Relaxed structures: amorphous Ge34As26Te40

A learned potential made each cell by melting and quenching, and set its density. DFT then relaxed only the atoms.

A cell of the glass (As20Ge27Te32), relaxed in r2SCAN-D3:
79
Lattice="13.4448 0 0 0 13.4448 0 0 0 13.4448" pbc="T T T"
Te 7.36 6.083 0.023
Ge 8.47 10.939 0.07
Ge 3.405 1.228 0.222
Te 10.258 2.809 0.217
Te 3.062 6.242 0.26
Ge 11.188 11.458 0.486
Ge 12.172 4.5 0.695
Ge 10.553 7.85 0.846
Te 12.731 9.354 0.837
Te 1.664 12.847 1.027
Te 7.879 13.321 1.242
As 5.084 2.698 1.435
As 0.614 3.201 1.616
Ge 6.295 8.094 1.556
Ge 8.723 4.281 1.983
As 10.875 5.807 2.329
Te 8.726 9.212 2.298
Ge 2.168 4.971 2.377
Te 11.986 13.046 2.499
As 5.128 12.801 2.761
Ge 2.814 11.989 3.197
Ge 9.528 13.374 3.235
As 4.081 3.736 3.431
Te 3.106 9.382 3.477
As 12.871 2.841 3.731
Te 5.486 6.025 3.726
As 1.055 6.589 3.967
Ge 12.428 5.248 4.179
Ge 5.962 10.779 4.203
Te 9.258 2.248 4.447
Te 11.817 9.155 4.675
As 4.876 0.67 4.816
Te 1.514 2.49 5.231
Te 8.36 12.005 5.229
Te 1.125 12.56 5.212
As 7.535 5.342 5.291
Ge 7.217 0.948 5.528
As 2.007 5.511 5.972
Te 7.967 7.824 6.008
Ge 2.433 9.157 6.055
As 11.291 5.297 6.343
Ge 10.531 7.627 6.331
As 5.245 12.165 6.312
Ge 0.091 9.993 6.537
As 3.811 7.252 6.845
Ge 2.93 11.544 6.862
Te 6.015 4.405 7.229
Ge 0.007 5.632 7.49
Ge 6.607 1.903 7.726
Te 10.993 11.197 7.952
Te 3.99 1.658 8.093
Ge 10.976 8.659 8.555
Te 10.394 1.357 8.834
Te 0.253 3.466 8.843
Te 0.078 7.88 8.891
Te 1.85 12.686 9.035
As 3.568 7.197 9.328
As 6.907 11.389 9.27
Te 9.416 4.734 9.672
Te 6.231 7.367 9.67
As 3.43 9.653 9.713
Ge 7.948 1.434 9.782
Ge 10.328 12.489 10.14
As 0.285 10.906 10.314
Ge 4.255 2.079 10.645
Ge 5.743 9.754 10.606
Ge 11.643 3.38 10.71
Te 9.58 8.689 10.706
As 5.443 4.212 10.83
As 7.91 12.67 10.993
As 7.786 3.4 11.294
Te 1.954 2.5 11.804
Te 12.467 12.727 11.822
Te 2.06 9.792 11.904
Te 4.983 13.365 11.926
Te 12.805 5.898 12.033
Ge 10.062 6.397 12.071
Te 5.519 10.074 13.208
Ge 5.081 4.631 13.286

A cell of the glass (As22Ge28Te33), relaxed in r2SCAN-D3:
83
Lattice="13.6557 0 0 0 13.6557 0 0 0 13.6557" pbc="T T T"
Ge 3.398 6.516 0.044
Te 9.59 6.544 0.146
Ge 9.469 2.732 0.229
Te 2.391 1.868 0.293
As 13.559 10.912 0.497
Te 5.578 1.985 0.716
Ge 7.335 4.065 0.839
Te 1.305 5.219 0.845
As 5.958 11.534 0.832
Ge 8.257 12.526 1.357
As 13.608 7.35 1.491
Te 9.446 10.152 1.677
Te 11.497 3.272 1.859
Te 5.103 7.278 1.918
As 1.842 10.884 1.983
Ge 11.907 10.684 2.369
Te 1.379 1.439 3.084
Ge 1.354 8.661 3.098
Te 4.531 12.991 3.247
As 4.752 3.862 3.26
Te 12.016 12.98 3.545
Te 8.47 0.224 3.614
As 8.348 4.457 3.584
Ge 0.96 12.474 3.723
Ge 11.041 7.078 3.781
Ge 6.826 9.724 3.806
Ge 3.818 1.717 4.107
Ge 3.534 7.513 4.058
Ge 10.606 3.584 4.326
As 2.831 5.066 4.364
Te 12.719 9.225 4.461
Ge 6.655 12.188 4.537
Ge 7.278 6.648 4.632
As 6.686 3.247 4.877
Te 12.513 5.239 5.013
Ge 8.989 10.005 5.284
Te 2.358 11.369 5.731
Te 5.125 8.951 5.837
Te 9.408 7.421 6.077
Ge 11.21 1.994 6.245
Te 0.228 1.649 6.417
Ge 3.683 4.502 6.564
As 9.93 13.56 6.73
Te 3.754 1.9 6.766
Te 6.267 5.072 6.829
As 6.22 12.645 6.942
As 7.703 1.003 7.102
Te 0.893 7.379 7.364
Te 7.5 10.429 7.549
Te 11.261 9.971 7.818
As 12.609 12.237 7.893
Ge 1.217 11.253 8.128
Ge 2.3 5.472 8.41
As 11.215 2.989 8.59
Ge 10.396 0.683 9.03
Ge 13.607 2.337 8.982
Ge 0.823 9.094 9.338
As 3.054 12.461 9.282
As 4.398 10.389 9.414
Te 4.241 6.796 9.677
Te 7.886 1.073 9.839
Te 11.13 6.526 9.851
Ge 8.624 3.813 9.955
Ge 12.068 9 10.131
As 1.063 4.271 10.176
As 11.827 12.718 10.206
Ge 2.902 8.885 10.652
Ge 13.653 0.55 10.809
As 6.368 11.101 10.81
Te 3.159 2.901 10.985
As 10.496 3.286 11.648
Te 1.816 12.448 11.558
Ge 8.897 8.103 11.674
Ge 4.407 5.14 11.789
Te 6.999 5.032 11.875
As 11.482 5.476 12.285
Te 10.787 9.951 12.271
Te 5.526 13.1 12.431
Te 6.522 9.363 12.75
Te 13.236 1.674 13.097
As 0.257 8.663 13.115
As 2.769 8.838 13.08
Te 9.566 0.155 13.19

A cell of the glass (As20Ge27Te31), relaxed in r2SCAN-D3:
78
Lattice="13.3755 0 0 0 13.3755 0 0 0 13.3755" pbc="T T T"
Te 3.085 5.97 0.254
Te 0.059 7.906 0.34
Te 5.881 3.242 0.5
Te 11.258 0.714 0.895
Ge 9.212 8.262 0.859
Ge 6.112 11.02 1.457
Ge 5.218 6.811 1.631
Te 2.624 1.955 1.753
As 0.153 4.185 1.814
Te 8.685 10.572 1.937
Ge 9.434 4.244 2.031
Te 4.214 9.322 1.961
Ge 11.514 2.877 2.244
Ge 12.603 6.374 2.353
As 5.488 13.229 2.459
Ge 8.019 0.409 2.831
Te 9.987 6.689 2.899
Te 11.934 10.072 2.854
Ge 1.614 13.148 3.03
Ge 5.448 3.005 3.183
As 1.152 10.241 3.679
Te 8.095 3.082 3.947
Ge 1.537 3.697 3.896
As 1.853 7.878 4.027
Te 4.7 5.498 4.281
Te 3.901 12.49 4.419
As 11.499 2.172 4.634
Ge 7.054 6.837 4.658
As 12.961 7.24 4.678
As 0.48 1.575 4.77
Te 6.154 9.407 4.978
Ge 11.583 11.004 5.266
Ge 10.64 13.312 5.344
Te 8.099 12.863 5.354
As 0.538 5.177 5.643
As 0.571 11.019 6.009
Te 3.83 2.153 6.074
As 2.783 8.335 6.352
Te 10.318 9.15 6.622
Ge 2.357 5.986 7.115
As 0.453 8.803 7.127
Ge 7.685 9.213 7.052
Ge 0.381 1.743 7.246
As 4.36 4.573 7.217
Te 7.355 6.625 7.348
Ge 12.912 4.097 7.65
Te 7.113 1.501 7.779
Te 10.346 4.451 7.75
Te 11.501 0.317 7.925
As 2.619 0.993 8.097
Ge 4.764 8.957 8.487
Ge 9.562 2.079 8.614
As 6.655 10.635 8.749
Ge 3.54 3.048 9.256
Te 0.861 5.669 9.287
As 0.833 9.099 9.59
Te 2.877 10.782 9.573
As 11.931 10.341 9.735
Te 10.622 8.09 10.192
Te 5.814 2.069 10.263
Te 5.153 7.002 10.361
Ge 0.46 0.67 10.776
Ge 7.654 9.79 10.903
As 9.332 1.897 11.06
Te 9.359 11.946 11.107
As 9.31 4.378 11.176
Te 2.064 2.772 11.575
Ge 2.905 7.573 11.55
Ge 11.711 1.793 11.878
Te 11.751 4.444 12.132
As 11.628 11.129 12.091
Te 5.716 11.486 12.216
Ge 3.276 10.221 12.269
Ge 11.15 8.764 12.707
As 3.389 0.812 12.876
Te 7.289 7.071 12.893
Te 1.412 12.407 12.919
Ge 8.058 4.524 13.355

A cell of the glass (As22Ge28Te33), relaxed in r2SCAN-D3:
83
Lattice="13.6557 0 0 0 13.6557 0 0 0 13.6557" pbc="T T T"
Ge 3.966 0.253 0.106
Te 3.6 11.308 0.11
Te 8.574 6.309 0.546
Te 2.717 4.663 0.616
Ge 9.781 0.422 0.938
As 10.104 2.841 0.915
Te 1.607 0.671 1.133
As 12.482 2.855 1.347
Ge 13.548 6.986 1.267
As 11.912 8.879 1.279
Ge 5.902 1.103 1.472
Te 6.636 4.08 1.784
Ge 2.213 2.842 2.447
Ge 12.647 4.965 2.621
Te 2.072 7.662 2.606
Te 6.35 12.446 2.771
Ge 8.919 3.469 2.957
Te 12.316 0.908 3.134
Te 0.102 11.147 3.111
Ge 8.77 13.356 3.079
Te 4.454 2.266 3.679
Te 10.176 11.266 3.777
Te 10.366 5.46 3.888
Te 0.763 3.987 4.392
Ge 1.057 9.151 4.47
As 8.605 1.656 4.606
Ge 3.984 13.36 4.718
As 11.005 1.994 5.149
Te 12.597 7.885 5.462
Te 4.813 10.116 5.49
As 8.582 10.097 5.505
Ge 12.987 11.946 5.481
Ge 3.544 4.51 5.564
Te 6.341 5.206 5.684
As 7.687 12.302 6.232
Te 1.695 12.59 6.429
Ge 11.365 13.588 6.436
Ge 5.061 7.484 6.625
Ge 2.271 9.895 6.627
As 5.078 0.892 6.756
Ge 12.2 10.019 6.879
Te 2.65 6.664 7.034
Te 3.105 2.538 7.359
As 9.873 3.203 7.648
As 9.877 10.16 7.625
As 6.045 11.07 7.65
Te 9.886 5.78 7.833
As 9.574 12.607 7.89
Ge 7.321 5.534 8.105
Te 13.076 0.828 8.218
As 4.337 12.747 8.28
Te 13.537 5.132 8.628
Te 6.383 7.786 8.928
Ge 11.984 3.034 8.972
Te 13.599 10.038 9.146
As 6.445 3.481 9.201
As 8.616 2.428 9.649
Te 3.515 9.506 10.121
Te 5.773 13.18 10.432
As 2.879 5.327 10.529
Te 1.787 13.554 10.692
Te 10.718 7.718 10.776
Ge 13.022 6.35 10.919
As 9.554 4.141 11.124
Ge 11.845 10.123 11.104
As 3.896 1.121 11.445
As 11.531 2.749 11.386
Ge 10.026 11.91 11.475
Te 5.812 4.314 11.656
Ge 3.042 7.421 11.724
Ge 1.84 11.069 11.658
Ge 7.111 6.812 11.92
As 1.64 3.782 12.046
Ge 5.506 10.281 11.997
As 12.873 4.489 12.491
Ge 0.73 7.672 12.613
Te 7.73 0.59 12.93
Ge 8.027 3.344 12.947
As 13.389 9.884 13.094
Te 8.582 10.241 13.112
Te 5.071 7.802 13.416
Ge 10.165 8.152 13.395
Te 11.681 12.782 13.458

A cell of the glass (As20Ge26Te31), relaxed in r2SCAN-D3:
77
Lattice="13.3264 0 0 0 13.3264 0 0 0 13.3264" pbc="T T T"
As 5.981 2.652 0.682
Te 0.091 2.883 0.749
Te 9.76 2.391 1.201
As 7.995 9.981 1.18
Te 3.754 1.509 1.484
Ge 7.91 6.048 1.563
Te 10.984 6.124 1.718
Ge 12.063 11.616 1.686
Te 6.046 11.583 1.932
Te 13.272 9.302 1.973
Ge 2.491 10.067 2.015
Ge 5.791 4.7 2.23
Ge 7.535 1.841 2.417
As 3.122 5.18 2.418
Ge 9.655 11.364 2.451
Ge 0.243 5.747 2.761
Te 7.714 8.239 3.123
As 10.333 4.065 3.186
Te 3.706 7.714 3.179
Ge 7.879 12.888 3.292
Te 0.073 13.189 3.31
Te 12.757 3.488 4.048
Ge 2.096 11.616 4.101
As 10.26 9.932 4.279
Te 6.717 3.369 4.373
Te 3.485 0.326 4.956
Te 13.23 7.006 5.219
Ge 11.6 11.77 5.293
Ge 2.427 7.255 5.506
Te 10.302 0.756 5.592
Te 9.393 6.496 5.596
Te 5.18 10.005 5.636
As 7.976 12.94 5.782
Te 3.566 4.965 6.143
Te 6.639 6.306 6.118
Ge 8.525 10.413 6.071
Te 0.645 10.579 6.202
Ge 4.996 12.437 6.775
Ge 3.073 9.205 6.9
As 9.908 4.489 7.258
Te 10.767 10.353 7.654
Te 5.609 2.212 7.852
As 0.229 4.275 8.309
Ge 7.7 3.983 8.379
Ge 1.167 11.768 8.521
Ge 2.622 4.814 8.599
Ge 6.528 7.488 8.591
Te 12.646 0.352 8.715
As 10.34 6.364 8.808
As 0.456 7.859 8.792
As 3.493 12.504 8.797
Ge 7.468 0.294 8.998
As 4.189 8.404 8.988
Ge 10.25 12.216 9.457
Te 7.854 9.827 9.657
Te 9.002 2.301 9.947
As 4.167 3.341 9.887
As 12.563 5.942 9.938
Ge 2.463 6.912 9.86
Ge 0.407 2.477 10.013
As 6.825 5.518 10.09
As 0.4 10.004 10.163
Ge 4.131 10.593 10.18
As 2.598 1.763 10.913
As 9.119 5.687 10.868
Ge 11.525 10.904 11.207
Ge 8.622 7.978 11.535
Te 6.533 13.276 11.523
As 6.146 10.722 11.569
Te 11.925 3.135 11.736
Te 2.244 10.444 11.978
Te 1.591 6.464 12.298
Te 10.83 8.85 12.681
Te 12.434 12.777 12.721
Te 6.496 7.394 12.935
Ge 2.511 2.986 13.1
As 3.614 5.222 13.3

A cell of the glass (As20Ge27Te32), relaxed in r2SCAN-D3:
79
Lattice="13.4448 0 0 0 13.4448 0 0 0 13.4448" pbc="T T T"
Ge 3.61 4.1 0.04
Te 1.907 1.447 0.15
Ge 12.803 2.233 0.099
As 3.102 11.049 0.086
Ge 0.482 6.048 0.251
As 0.217 8.505 0.263
Ge 10.955 10.547 0.844
Te 11.953 4.599 1.035
Ge 12.776 12.252 1.219
As 11.397 0.821 1.467
Te 10.618 8.076 1.739
Te 5.081 2.383 1.78
Te 5.88 9.223 2.155
Te 8.941 11.702 2.17
Te 8.193 5.66 2.639
As 1.552 6.105 2.628
As 1.13 8.575 2.631
As 3.96 6.023 3.152
Ge 6.969 3.442 3.394
Te 0.867 12.203 3.368
Ge 2.032 1.457 3.51
Te 8.651 1.471 3.548
Ge 12.341 8.257 3.715
Ge 7.423 7.913 3.849
Te 4.153 10.117 4.021
As 3.562 3.95 4.319
Ge 8.915 10.116 4.298
Te 12.967 2.612 4.66
Ge 0.492 5.085 4.792
Te 3.912 0.15 5.029
Ge 3.741 7.705 5.042
Ge 12.301 12.898 5.038
As 11.834 6.298 5.118
Te 11.43 10.172 5.305
As 5.701 3.868 5.475
Ge 7.736 0.77 5.932
Te 6.169 7.457 6.094
Te 7.564 11.532 6.226
Te 1.706 8.806 6.431
As 2.362 5.236 6.454
As 5.354 1.678 6.56
Ge 9.565 4.161 6.902
Te 0.365 12.832 7.22
Te 9.916 1.404 7.353
Ge 13.158 2.062 7.421
Ge 12.371 6.853 7.496
Te 2.264 2.997 7.78
As 1.294 6.885 8.081
Te 9.091 8.255 8.085
Te 7.343 3.877 8.494
As 11.622 8.986 8.549
Te 11.347 4.87 8.831
As 2.943 10.948 8.776
Ge 8.097 10.947 9.244
Te 4.684 6.491 9.356
Te 6.842 0.175 9.734
Ge 8.844 2.082 9.873
Te 10.582 11.914 10.046
As 2.907 13.162 9.956
As 0.97 10.033 10.131
Te 5.045 10.057 10.142
As 9.284 7.053 10.45
As 0.579 12.459 10.599
Ge 6.441 5.146 10.928
As 11.581 7.997 10.867
Te 11.952 2.005 11.14
Te 4.726 2.944 11.266
Te 1.478 5.26 11.454
Ge 3.407 7.123 11.552
Ge 4.36 12.079 11.667
Ge 10.481 10.039 11.831
Te 8.071 8.996 11.924
Ge 2.112 9.211 12.19
As 6.676 12.896 12.255
Ge 10.07 0.684 12.625
Ge 6.366 1.793 13.001
Ge 1.125 12.428 12.993
Te 8.662 3.001 13.142
Te 5.092 6.414 13.417
